Relaxed structures: P-3m1 CaCd2Sb2(0001) on R-3 SbI3(0001)

7 cells of CaCd2Sb2(0001) on 3 of SbI3(0001), with [5-4-10] along [10-10]; the film is strained by +4.3% and +4.3% in the plane and −2.8% along its normal. The learned potential PET-MAD placed the film on the substrate, for up to three pairs of terminations. DFT then relaxed up to 6 Å on each side of the interface, with the rest of the substrate held and the rest of the film rigid, and the same atoms of each slab alone.

The interface (21 Ca, 42 Cd, 54 I and 60 Sb atoms), relaxed in r2SCAN+rVV10:
177
Lattice="0 12.8717 0 -11.1472 -6.4359 0 0 0 53.76" pbc="T T F"
I -9.929 -4.277 6.985
I -6.166 -2.128 6.984
I -9.903 -0.027 6.985
I -2.471 -0.027 6.985
I -6.214 2.159 6.985
I -9.882 4.308 6.984
I -2.451 4.308 6.984
I -6.187 6.409 6.985
I -2.498 8.595 6.985
Sb -11.143 -2.141 8.726
Sb -3.711 -2.141 8.726
Sb -7.427 4.295 8.726
Sb -7.426 0.001 8.765
Sb -11.142 6.437 8.765
Sb -3.71 6.437 8.765
I -8.668 -2.115 10.508
I -4.978 -0.016 10.514
I -8.637 2.13 10.511
I -1.205 2.13 10.511
I -4.952 4.321 10.508
I -8.693 6.42 10.514
I -1.262 6.42 10.514
I -4.921 8.566 10.511
I -1.236 10.757 10.508
I -9.871 -4.271 13.85
I -6.195 -2.187 13.85
I -9.944 0.023 13.85
I -2.512 0.023 13.85
I -6.156 2.164 13.85
I -9.911 4.249 13.85
I -2.479 4.249 13.85
I -6.228 6.458 13.85
I -2.44 8.6 13.85
Sb -7.431 -4.291 15.593
Sb -3.716 2.145 15.593
Sb 0 8.581 15.593
Sb -3.716 -2.145 15.653
Sb -7.431 4.291 15.653
Sb 0 4.291 15.653
I -8.707 -2.164 17.396
I -4.919 -0.023 17.396
I -8.668 2.187 17.396
I -1.237 2.187 17.396
I -4.992 4.271 17.396
I -8.635 6.413 17.396
I -1.203 6.413 17.396
I -4.952 8.623 17.396
I -1.276 10.707 17.396
I -2.504 4.409 20.624
I -9.955 -4.362 20.684
I -6.203 -2.235 20.741
I -9.885 0.009 20.737
I -2.518 0.003 20.678
I -6.269 2.083 20.667
I -9.956 4.329 20.734
I -6.18 6.459 20.665
I -2.44 8.652 20.726
Sb -3.711 2.087 22.425
Sb -11.111 6.433 22.44
Sb -3.771 6.368 22.386
Sb -7.384 -4.243 22.5
Sb -7.506 0.103 22.46
Sb -0.137 8.61 22.544
I -4.984 4.33 24.109
I -8.734 -2.189 24.237
I -1.295 2.28 24.158
I -4.92 0.188 24.31
I -8.674 2.036 24.332
I -8.793 6.402 24.281
I -1.27 6.473 24.281
I -5.072 8.528 24.346
I -1.225 10.693 24.338
Cd -8.383 -2.443 27.361
Cd -3.62 -1.51 27.423
Cd -2.03 3.061 27.379
Cd -9.972 5.872 27.381
Cd -5.216 6.765 27.429
Cd -0.438 7.682 27.399
Cd -6.808 2.168 27.493
Sb -11.051 -1.528 27.929
Sb -3.087 8.61 27.938
Sb -6.274 -0.601 27.965
Sb -1.485 0.302 27.954
Sb -9.476 3.111 27.957
Sb -4.67 3.997 27.994
Sb -7.844 7.699 28.027
Ca -10.512 -4.262 29.795
Ca -8.937 0.31 29.792
Ca -4.133 1.241 29.811
Ca -7.342 4.941 29.814
Ca -2.543 5.843 29.798
Ca -5.742 9.528 29.817
Ca -0.963 10.45 29.813
Sb -8.395 -2.425 31.537
Sb -3.614 -1.508 31.538
Sb -6.803 2.168 31.524
Sb -2.02 3.089 31.53
Sb -9.986 5.849 31.536
Sb -5.202 6.765 31.533
Sb -0.429 7.686 31.526
Cd -11.044 -1.509 32.466
Cd -6.267 -0.589 32.466
Cd -1.489 0.33 32.466
Cd -9.452 3.088 32.466
Cd -4.674 4.008 32.466
Cd -7.859 7.685 32.466
Cd -3.082 8.605 32.466
Cd -8.393 -2.427 34.467
Cd -3.616 -1.508 34.467
Cd -6.801 2.17 34.467
Cd -2.023 3.089 34.467
Cd -9.986 5.847 34.467
Cd -5.208 6.767 34.467
Cd -0.431 7.686 34.467
Sb -11.047 -1.508 35.409
Sb -6.27 -0.589 35.409
Sb -1.492 0.331 35.409
Sb -9.454 3.089 35.409
Sb -4.677 4.009 35.409
Sb -7.862 7.686 35.409
Sb -3.085 8.606 35.409
Ca -10.514 -4.268 37.152
Ca -8.922 0.329 37.152
Ca -4.144 1.249 37.152
Ca -7.329 4.926 37.152
Ca -2.552 5.846 37.152
Ca -5.737 9.524 37.152
Ca -0.959 10.443 37.152
Sb -8.391 -2.429 38.893
Sb -3.614 -1.509 38.893
Sb -6.798 2.168 38.893
Sb -2.021 3.088 38.893
Sb -9.983 5.846 38.893
Sb -5.206 6.765 38.893
Sb -0.429 7.685 38.893
Cd -11.044 -1.509 39.834
Cd -6.267 -0.589 39.834
Cd -1.489 0.33 39.834
Cd -9.452 3.088 39.834
Cd -4.674 4.008 39.834
Cd -7.859 7.685 39.834
Cd -3.082 8.605 39.834
Cd -8.393 -2.427 41.836
Cd -3.616 -1.508 41.836
Cd -6.801 2.17 41.836
Cd -2.023 3.089 41.836
Cd -9.986 5.847 41.836
Cd -5.208 6.767 41.836
Cd -0.431 7.686 41.836
Sb -11.047 -1.508 42.777
Sb -6.27 -0.589 42.777
Sb -1.492 0.331 42.777
Sb -9.454 3.089 42.777
Sb -4.677 4.009 42.777
Sb -7.862 7.686 42.777
Sb -3.085 8.606 42.777
Ca -10.516 -4.268 44.473
Ca -8.923 0.329 44.473
Ca -4.146 1.248 44.473
Ca -7.331 4.926 44.473
Ca -2.553 5.845 44.473
Ca -5.738 9.523 44.473
Ca -0.961 10.442 44.473
Sb -8.394 -2.425 46.39
Sb -3.617 -1.505 46.39
Sb -6.802 2.172 46.39
Sb -2.024 3.092 46.39
Sb -9.986 5.85 46.39
Sb -5.209 6.769 46.39
Sb -0.432 7.689 46.39
Cd -11.047 -1.506 46.824
Cd -6.27 -0.586 46.824
Cd -1.493 0.333 46.824
Cd -9.455 3.091 46.824
Cd -4.678 4.011 46.824
Cd -7.862 7.688 46.824
Cd -3.085 8.608 46.824

The slab of R-3 SbI3(0001) alone (54 I and 18 Sb atoms), relaxed in r2SCAN+rVV10:
72
Lattice="0 12.8717 0 -11.1472 -6.4359 0 0 0 30.72" pbc="T T F"
I -9.929 -4.277 6.719
I -6.166 -2.128 6.717
I -9.903 -0.027 6.719
I -2.471 -0.027 6.719
I -6.214 2.159 6.719
I -9.882 4.308 6.717
I -2.451 4.308 6.717
I -6.187 6.409 6.719
I -2.498 8.595 6.719
Sb -11.143 -2.141 8.46
Sb -3.711 -2.141 8.46
Sb -7.426 0.001 8.499
Sb -7.427 4.295 8.46
Sb -11.142 6.437 8.499
Sb -3.71 6.437 8.499
I -8.668 -2.115 10.242
I -4.978 -0.016 10.248
I -8.637 2.13 10.244
I -1.205 2.13 10.244
I -4.952 4.321 10.242
I -8.693 6.42 10.248
I -1.262 6.42 10.248
I -4.921 8.566 10.244
I -1.236 10.757 10.242
I -9.871 -4.271 13.583
I -6.195 -2.187 13.583
I -9.944 0.023 13.583
I -2.512 0.023 13.583
I -6.156 2.164 13.583
I -9.911 4.249 13.583
I -2.479 4.249 13.583
I -6.228 6.458 13.583
I -2.44 8.6 13.583
Sb -7.431 -4.291 15.326
Sb -3.716 2.145 15.326
Sb 0 8.581 15.326
Sb -3.716 -2.145 15.387
Sb -7.431 4.291 15.387
Sb 0 4.291 15.387
I -8.707 -2.164 17.13
I -4.919 -0.023 17.13
I -8.668 2.187 17.13
I -1.237 2.187 17.13
I -4.992 4.271 17.13
I -8.635 6.413 17.13
I -1.203 6.413 17.13
I -4.952 8.623 17.13
I -1.276 10.707 17.13
I -9.912 -4.319 20.47
I -6.219 -2.131 20.472
I -9.888 0.013 20.469
I -2.454 0.015 20.467
I -6.197 2.116 20.47
I -9.933 4.305 20.472
I -2.502 4.305 20.471
I -6.17 6.449 20.464
I -2.482 8.553 20.468
Sb -7.436 0.001 22.218
Sb -0.004 0.001 22.219
Sb -3.718 2.145 22.245
Sb -3.719 6.439 22.217
Sb -7.434 8.577 22.244
Sb -0.003 8.58 22.245
I -8.643 -2.161 23.995
I -4.965 0.029 23.992
I -8.704 2.122 24.001
I -1.271 2.121 24.003
I -4.926 4.277 23.995
I -8.681 6.466 23.996
I -1.251 6.469 23.997
I -4.984 8.557 24
I -1.211 10.713 23.996

The strained slab of P-3m1 CaCd2Sb2(0001) alone (21 Ca, 42 Cd and 42 Sb atoms), relaxed in r2SCAN+rVV10:
105
Lattice="0 12.8717 0 -11.1472 -6.4359 0 0 0 33.6" pbc="T T F"
Cd -8.395 -2.421 7.144
Cd -3.618 -1.502 7.145
Cd -6.803 2.176 7.146
Cd -2.026 3.096 7.144
Cd -9.988 5.854 7.146
Cd -5.211 6.773 7.145
Cd -0.433 7.692 7.145
Sb -11.047 -1.503 7.561
Sb -6.27 -0.583 7.562
Sb -1.493 0.336 7.561
Sb -9.455 3.094 7.562
Sb -4.677 4.014 7.562
Sb -7.862 7.691 7.562
Sb -3.085 8.611 7.562
Ca -10.516 -4.261 9.449
Ca -8.924 0.335 9.45
Ca -4.145 1.254 9.449
Ca -7.332 4.932 9.45
Ca -2.555 5.851 9.449
Ca -5.739 9.529 9.449
Ca -0.962 10.447 9.45
Sb -8.392 -2.423 11.176
Sb -3.615 -1.504 11.176
Sb -6.8 2.174 11.176
Sb -2.022 3.093 11.176
Sb -9.985 5.852 11.176
Sb -5.207 6.771 11.176
Sb -0.43 7.69 11.176
Cd -11.044 -1.505 12.108
Cd -6.267 -0.586 12.108
Cd -1.49 0.333 12.108
Cd -9.452 3.092 12.108
Cd -4.675 4.011 12.108
Cd -7.86 7.689 12.108
Cd -3.082 8.608 12.108
Cd -8.393 -2.424 14.11
Cd -3.616 -1.504 14.11
Cd -6.801 2.173 14.11
Cd -2.024 3.092 14.11
Cd -9.986 5.851 14.11
Cd -5.209 6.77 14.11
Cd -0.431 7.69 14.11
Sb -11.047 -1.504 15.051
Sb -6.27 -0.585 15.051
Sb -1.493 0.334 15.051
Sb -9.455 3.093 15.051
Sb -4.678 4.012 15.051
Sb -7.862 7.69 15.051
Sb -3.085 8.609 15.051
Ca -10.514 -4.264 16.794
Ca -8.922 0.333 16.794
Ca -4.145 1.252 16.794
Ca -7.33 4.93 16.794
Ca -2.552 5.849 16.794
Ca -5.737 9.527 16.794
Ca -0.96 10.446 16.794
Sb -8.391 -2.425 18.536
Sb -3.614 -1.506 18.536
Sb -6.799 2.172 18.536
Sb -2.021 3.091 18.536
Sb -9.984 5.85 18.536
Sb -5.206 6.769 18.536
Sb -0.429 7.688 18.536
Cd -11.044 -1.505 19.477
Cd -6.267 -0.586 19.477
Cd -1.49 0.333 19.477
Cd -9.452 3.092 19.477
Cd -4.675 4.011 19.477
Cd -7.86 7.689 19.477
Cd -3.082 8.608 19.477
Cd -8.393 -2.424 21.478
Cd -3.616 -1.504 21.478
Cd -6.801 2.173 21.478
Cd -2.024 3.092 21.478
Cd -9.986 5.851 21.478
Cd -5.209 6.77 21.478
Cd -0.431 7.69 21.478
Sb -11.047 -1.504 22.419
Sb -6.27 -0.585 22.419
Sb -1.493 0.334 22.419
Sb -9.455 3.093 22.419
Sb -4.678 4.012 22.419
Sb -7.862 7.69 22.419
Sb -3.085 8.609 22.419
Ca -10.516 -4.265 24.115
Ca -8.924 0.332 24.115
Ca -4.146 1.252 24.115
Ca -7.331 4.929 24.115
Ca -2.554 5.849 24.115
Ca -5.739 9.526 24.115
Ca -0.961 10.446 24.115
Sb -8.394 -2.421 26.033
Sb -3.617 -1.502 26.033
Sb -6.802 2.176 26.033
Sb -2.025 3.095 26.033
Sb -9.987 5.854 26.033
Sb -5.209 6.773 26.033
Sb -0.432 7.692 26.033
Cd -11.048 -1.502 26.466
Cd -6.27 -0.583 26.466
Cd -1.493 0.336 26.466
Cd -9.455 3.095 26.466
Cd -4.678 4.014 26.466
Cd -7.863 7.692 26.466
Cd -3.086 8.611 26.466
